Relaxed structures: Cr(110) on La2O3(0001) (A-type sesquioxide structure)

The metal film is strained to fit the substrate, and the learned potential PET-MAD placed it. DFT then relaxed the substrate's upper half and the film's two nearest planes, with the rest of the film rigid.

The substrate's slab alone (32 La and 48 O atoms), relaxed in r2SCAN+rVV10:
80
Lattice="0 6.8046 0 -15.7146 0 0 0 0 29.3695" pbc="T T F"
O -15.709 2.272 5.5
O -11.78 2.272 5.5
O -7.852 2.272 5.5
O -3.923 2.272 5.5
O -13.745 5.675 5.5
O -9.816 5.675 5.5
O -5.887 5.675 5.5
O -1.959 5.675 5.5
La -13.733 1.147 6.103
La -9.804 1.147 6.103
La -5.875 1.147 6.103
La -1.947 1.147 6.103
La -15.697 4.549 6.103
La -11.768 4.549 6.103
La -7.84 4.549 6.103
La -3.911 4.549 6.103
O -13.769 3.388 7.606
O -9.841 3.388 7.606
O -5.912 3.388 7.606
O -1.983 3.388 7.606
O -11.805 6.79 7.606
O -7.876 6.79 7.606
O -3.948 6.79 7.606
O -0.019 6.79 7.606
La -15.711 2.271 9.084
La -11.782 2.271 9.084
La -7.853 2.271 9.084
La -3.925 2.271 9.084
La -13.746 5.673 9.084
La -9.818 5.673 9.084
La -5.889 5.673 9.084
La -1.96 5.673 9.084
O -13.75 1.134 9.743
O -9.822 1.134 9.743
O -5.893 1.134 9.743
O -1.964 1.134 9.743
O -11.786 4.536 9.743
O -7.857 4.536 9.743
O -3.929 4.536 9.743
O 0 4.536 9.743
O -11.786 2.268 11.527
O -7.857 2.268 11.527
O -3.929 2.268 11.527
O 0 2.268 11.527
O -13.75 5.671 11.527
O -9.822 5.671 11.527
O -5.893 5.671 11.527
O -1.964 5.671 11.527
La -13.749 1.132 12.184
La -9.821 1.132 12.184
La -5.892 1.132 12.184
La -1.963 1.132 12.184
La -11.785 4.534 12.184
La -7.856 4.534 12.184
La -3.928 4.534 12.184
La 0.001 4.534 12.184
O -11.791 0.007 13.665
O -7.862 0.007 13.665
O -3.934 0.007 13.665
O -0.005 0.007 13.665
O -13.755 3.409 13.665
O -9.827 3.409 13.665
O -5.898 3.409 13.665
O -1.969 3.409 13.665
La -11.788 2.256 15.169
La -7.859 2.256 15.169
La -3.93 2.256 15.169
La -0.002 2.256 15.169
La -13.752 5.658 15.169
La -9.823 5.658 15.169
La -5.895 5.658 15.169
La -1.966 5.658 15.169
O -13.754 1.128 15.773
O -9.825 1.128 15.773
O -5.896 1.128 15.773
O -1.968 1.128 15.773
O -11.789 4.53 15.773
O -7.861 4.53 15.773
O -3.932 4.53 15.773
O -0.003 4.53 15.773

The strained film alone (72 Cr atoms), relaxed in r2SCAN+rVV10:
72
Lattice="0 6.8046 0 -15.7146 0 0 0 0 29.3695" pbc="T T F"
Cr -13.096 0.148 17.994
Cr -10.477 0.148 17.994
Cr -7.858 0.148 17.994
Cr -5.239 0.148 17.994
Cr -2.62 0.148 17.994
Cr -0.001 0.148 17.994
Cr -14.842 2.416 17.994
Cr -12.223 2.416 17.994
Cr -9.604 2.416 17.994
Cr -6.985 2.416 17.994
Cr -4.366 2.416 17.994
Cr -1.747 2.416 17.994
Cr -13.969 4.684 17.994
Cr -11.35 4.684 17.994
Cr -8.731 4.684 17.994
Cr -6.112 4.684 17.994
Cr -3.493 4.684 17.994
Cr -0.874 4.684 17.994
Cr -13.969 1.282 20.092
Cr -11.35 1.282 20.092
Cr -8.731 1.282 20.092
Cr -6.112 1.282 20.092
Cr -3.493 1.282 20.092
Cr -0.874 1.282 20.092
Cr -13.096 3.55 20.092
Cr -10.477 3.55 20.092
Cr -7.858 3.55 20.092
Cr -5.239 3.55 20.092
Cr -2.62 3.55 20.092
Cr -0.001 3.55 20.092
Cr -14.842 5.819 20.092
Cr -12.223 5.819 20.092
Cr -9.604 5.819 20.092
Cr -6.985 5.819 20.092
Cr -4.366 5.819 20.092
Cr -1.747 5.819 20.092
Cr -13.096 0.148 22.191
Cr -10.477 0.148 22.191
Cr -7.858 0.148 22.191
Cr -5.239 0.148 22.191
Cr -2.62 0.148 22.191
Cr -0.001 0.148 22.191
Cr -14.842 2.416 22.191
Cr -12.223 2.416 22.191
Cr -9.604 2.416 22.191
Cr -6.985 2.416 22.191
Cr -4.366 2.416 22.191
Cr -1.747 2.416 22.191
Cr -13.969 4.685 22.191
Cr -11.35 4.685 22.191
Cr -8.731 4.685 22.191
Cr -6.112 4.685 22.191
Cr -3.493 4.685 22.191
Cr -0.874 4.685 22.191
Cr -13.969 1.282 24.273
Cr -11.35 1.282 24.273
Cr -8.731 1.282 24.273
Cr -6.112 1.282 24.273
Cr -3.493 1.282 24.273
Cr -0.874 1.282 24.273
Cr -13.096 3.551 24.273
Cr -10.477 3.551 24.273
Cr -7.858 3.551 24.273
Cr -5.239 3.551 24.273
Cr -2.62 3.551 24.273
Cr -0.001 3.551 24.273
Cr -14.842 5.819 24.273
Cr -12.223 5.819 24.273
Cr -9.604 5.819 24.273
Cr -6.985 5.819 24.273
Cr -4.366 5.819 24.273
Cr -1.747 5.819 24.273
